Relaxed structures: Pmc21 AlInN2(010) [wurtzite (10-10)] on Pnma BaCu2Se2(100)

5 cells of AlInN2(010) on 2 of BaCu2Se2(100), with [201] along [010]; the film is strained by +3.4% and −1.6% in the plane and −0.4% along its normal. The learned potential PET-MAD placed the film on the substrate, for up to three pairs of terminations. DFT then relaxed up to 6 Å on each side of the interface, with the rest of the substrate held and the rest of the film rigid, and the same atoms of each slab alone.

The interface (Al40Ba20Cu40In40N80Se40), relaxed in r2SCAN+rVV10:
260
Lattice="-8.3507 0 0 -4.1754 -10.7516 0 0 0 60.48" pbc="T T F"
Ba -9.398 -7.001 7.607
Ba -5.223 -7.001 7.607
Se -7.309 -4.762 7.903
Se -3.133 -4.762 7.903
Cu -9.398 -3.723 8.397
Cu -5.223 -3.723 8.397
Cu -9.392 -10.184 9.098
Cu -5.216 -10.184 9.098
Se -11.483 -8.909 9.153
Se -7.307 -8.909 9.153
Se -5.22 -1.737 9.657
Se -1.045 -1.737 9.657
Cu -7.31 -6.393 9.939
Cu -3.134 -6.393 9.939
Cu -7.306 -0.539 10.223
Cu -3.131 -0.539 10.223
Se -9.397 -5.832 11.009
Se -5.221 -5.832 11.009
Ba -7.309 -3.454 11.679
Ba -3.134 -3.454 11.679
Ba -9.395 -8.842 12.048
Ba -5.22 -8.842 12.048
Se -7.307 -0.42 12.712
Se -3.131 -0.42 12.712
Cu -9.395 -5.842 13.487
Cu -5.219 -5.842 13.487
Cu -5.219 -1.197 13.703
Cu -1.044 -1.197 13.703
Se -7.307 -7.198 14.02
Se -3.131 -7.198 14.02
Se -9.395 -3.554 14.432
Se -5.219 -3.554 14.432
Cu -11.482 -9.554 14.749
Cu -7.307 -9.554 14.749
Cu -7.307 -4.91 14.965
Cu -3.131 -4.91 14.965
Se -9.395 -10.331 15.74
Se -5.219 -10.331 15.74
Ba -7.307 -1.906 16.522
Ba -3.131 -1.906 16.522
Ba -9.395 -7.282 16.685
Ba -5.219 -7.282 16.685
Se -7.307 -4.955 17.467
Se -3.131 -4.955 17.467
Cu -9.395 -10.286 18.242
Cu -5.219 -10.286 18.242
Cu -9.395 -4.179 18.458
Cu -5.219 -4.179 18.458
Se -11.482 -8.93 18.775
Se -7.307 -8.93 18.775
Se -5.219 -1.822 19.187
Se -1.044 -1.822 19.187
Cu -7.307 -6.573 19.505
Cu -3.131 -6.573 19.505
Cu -7.307 -0.466 19.721
Cu -3.131 -0.466 19.721
Se -9.395 -5.796 20.495
Se -5.219 -5.796 20.495
Ba -7.307 -3.469 21.277
Ba -3.131 -3.469 21.277
Ba -9.395 -8.845 21.441
Ba -5.219 -8.845 21.441
Se -7.307 -0.42 22.223
Se -3.131 -0.42 22.223
Cu -9.395 -5.842 22.997
Cu -5.219 -5.842 22.997
Cu -5.219 -1.197 23.213
Cu -1.044 -1.197 23.213
Se -7.307 -7.198 23.531
Se -3.131 -7.198 23.531
Se -9.395 -3.554 23.943
Se -5.219 -3.554 23.943
Cu -11.482 -9.554 24.26
Cu -7.307 -9.554 24.26
Cu -7.307 -4.91 24.476
Cu -3.131 -4.91 24.476
Se -9.415 -10.37 25.172
Se -5.201 -10.309 25.27
Ba -7.365 -1.918 25.88
Ba -3.068 -1.806 26.116
Ba -9.398 -7.413 26.34
Ba -5.279 -7.41 26.422
Se -7.334 -5.008 26.889
Se -3.153 -5.011 26.885
Cu -5.253 -3.985 27.299
Cu -9.538 -10.508 27.615
Cu -5.151 -10.417 27.88
Cu -9.456 -4.292 27.92
Se -7.439 -9.586 28.247
Se -11.393 -9.147 28.492
Se -5.071 -1.967 28.706
Se -0.983 -1.973 28.755
Cu -7.241 -0.743 28.938
Se -5.771 -7.442 29.947
Se -9.279 -5.934 29.865
Ba -3.806 -5.014 29.998
Ba -7.075 -3.857 29.973
Cu -2.335 -0.128 30.207
Cu -8.395 -9.173 30.354
Cu -10.753 -7.858 30.422
In -4.468 -8.693 32.004
N -2.223 -0.534 32.107
In -6.059 -0.094 32.089
N -8.929 -9.152 32.178
N -3.084 -7.011 32.214
In -6.864 -6.612 32.157
N -5.584 -4.817 32.242
In -9.372 -4.522 32.223
N -8.075 -2.798 32.224
In -3.512 -2.191 32.279
Al -0.622 -1.276 32.922
Al -7.321 -9.82 33.006
Al -9.861 -7.673 33.04
N -12.06 -10.456 33.084
Al -4.055 -5.575 33.088
N -2.874 -4.04 33.142
Al -6.507 -3.405 33.105
N -6.185 -8.352 33.248
N -5.384 -1.839 33.165
N -8.653 -6.232 33.266
N -7.862 -10.497 34.709
N -10.358 -8.358 34.737
N -1.193 -1.871 34.677
Al -11.539 -9.831 34.841
N -4.514 -6.201 34.793
N -7.018 -4.036 34.811
Al -5.667 -7.707 34.913
Al -8.153 -5.549 34.931
Al -2.328 -3.379 34.88
Al -4.862 -1.209 34.894
N -4.755 -9.194 35.741
N -9.779 -4.866 35.728
N -3.929 -2.709 35.715
N -6.459 -0.565 35.718
In -8.575 -8.791 35.806
N -7.258 -7.039 35.767
In -2.716 -6.652 35.819
In -5.227 -4.481 35.838
In -7.78 -2.318 35.809
In -1.906 -0.185 35.797
In -4.407 -8.778 37.834
In -6.913 -6.628 37.834
In -9.418 -4.478 37.834
In -3.572 -2.327 37.834
In -6.077 -0.177 37.834
N -8.929 -9.176 37.918
N -3.083 -7.026 37.918
N -5.589 -4.875 37.918
N -8.094 -2.725 37.918
N -2.248 -0.575 37.918
Al -7.338 -9.835 38.773
Al -9.843 -7.684 38.773
Al -3.997 -5.534 38.773
Al -6.502 -3.384 38.773
Al -0.657 -1.234 38.773
N -12.03 -10.477 38.921
N -6.185 -8.327 38.921
N -8.69 -6.177 38.921
N -2.844 -4.026 38.921
N -5.35 -1.876 38.921
N -7.853 -10.478 40.467
N -10.359 -8.328 40.467
N -4.513 -6.177 40.467
N -7.018 -4.027 40.467
N -1.173 -1.877 40.467
Al -11.512 -9.834 40.614
Al -5.666 -7.684 40.614
Al -8.172 -5.533 40.614
Al -2.326 -3.383 40.614
Al -4.831 -1.233 40.614
N -4.754 -9.177 41.469
N -7.26 -7.027 41.469
N -9.765 -4.876 41.469
N -3.919 -2.726 41.469
N -6.424 -0.576 41.469
In -8.581 -8.779 41.554
In -2.736 -6.629 41.554
In -5.241 -4.478 41.554
In -7.746 -2.328 41.554
In -1.901 -0.178 41.554
In -4.407 -8.778 43.571
In -6.913 -6.628 43.571
In -9.418 -4.478 43.571
In -3.572 -2.327 43.571
In -6.077 -0.177 43.571
N -8.929 -9.176 43.655
N -3.083 -7.026 43.655
N -5.589 -4.875 43.655
N -8.094 -2.725 43.655
N -2.248 -0.575 43.655
Al -7.338 -9.835 44.511
Al -9.843 -7.684 44.511
Al -3.997 -5.534 44.511
Al -6.502 -3.384 44.511
Al -0.657 -1.234 44.511
N -12.03 -10.477 44.658
N -6.185 -8.327 44.658
N -8.69 -6.177 44.658
N -2.844 -4.026 44.658
N -5.35 -1.876 44.658
N -7.853 -10.478 46.204
N -10.359 -8.328 46.204
N -4.513 -6.177 46.204
N -7.018 -4.027 46.204
N -1.173 -1.877 46.204
Al -11.512 -9.834 46.351
Al -5.666 -7.684 46.351
Al -8.172 -5.533 46.351
Al -2.326 -3.383 46.351
Al -4.831 -1.233 46.351
N -4.754 -9.177 47.206
N -7.26 -7.027 47.206
N -9.765 -4.876 47.206
N -3.919 -2.726 47.206
N -6.424 -0.576 47.206
In -8.581 -8.779 47.291
In -2.736 -6.629 47.291
In -5.241 -4.478 47.291
In -7.746 -2.328 47.291
In -1.901 -0.178 47.291
In -4.416 -8.797 49.314
In -6.921 -6.646 49.314
In -9.426 -4.496 49.314
In -3.581 -2.346 49.314
In -6.086 -0.196 49.314
N -8.941 -9.186 49.381
N -3.095 -7.036 49.381
N -5.601 -4.886 49.381
N -8.106 -2.735 49.381
N -2.26 -0.585 49.381
Al -7.336 -9.838 50.184
Al -9.841 -7.687 50.184
Al -3.996 -5.537 50.184
Al -6.501 -3.387 50.184
Al -0.655 -1.236 50.184
N -12.034 -10.492 50.395
N -6.189 -8.342 50.395
N -8.694 -6.191 50.395
N -2.848 -4.041 50.395
N -5.354 -1.891 50.395
N -7.843 -10.484 51.927
N -10.348 -8.334 51.927
N -4.503 -6.184 51.927
N -7.008 -4.033 51.927
N -1.162 -1.883 51.927
Al -11.5 -9.837 52.157
Al -5.654 -7.687 52.157
Al -8.159 -5.537 52.157
Al -2.314 -3.386 52.157
Al -4.819 -1.236 52.157
In -8.437 -8.631 52.757
In -2.592 -6.481 52.757
In -5.097 -4.331 52.757
In -7.602 -2.18 52.757
In -1.756 -0.03 52.757
N -4.72 -9.143 52.922
N -7.225 -6.993 52.922
N -9.73 -4.842 52.922
N -3.885 -2.692 52.922
N -6.39 -0.542 52.922
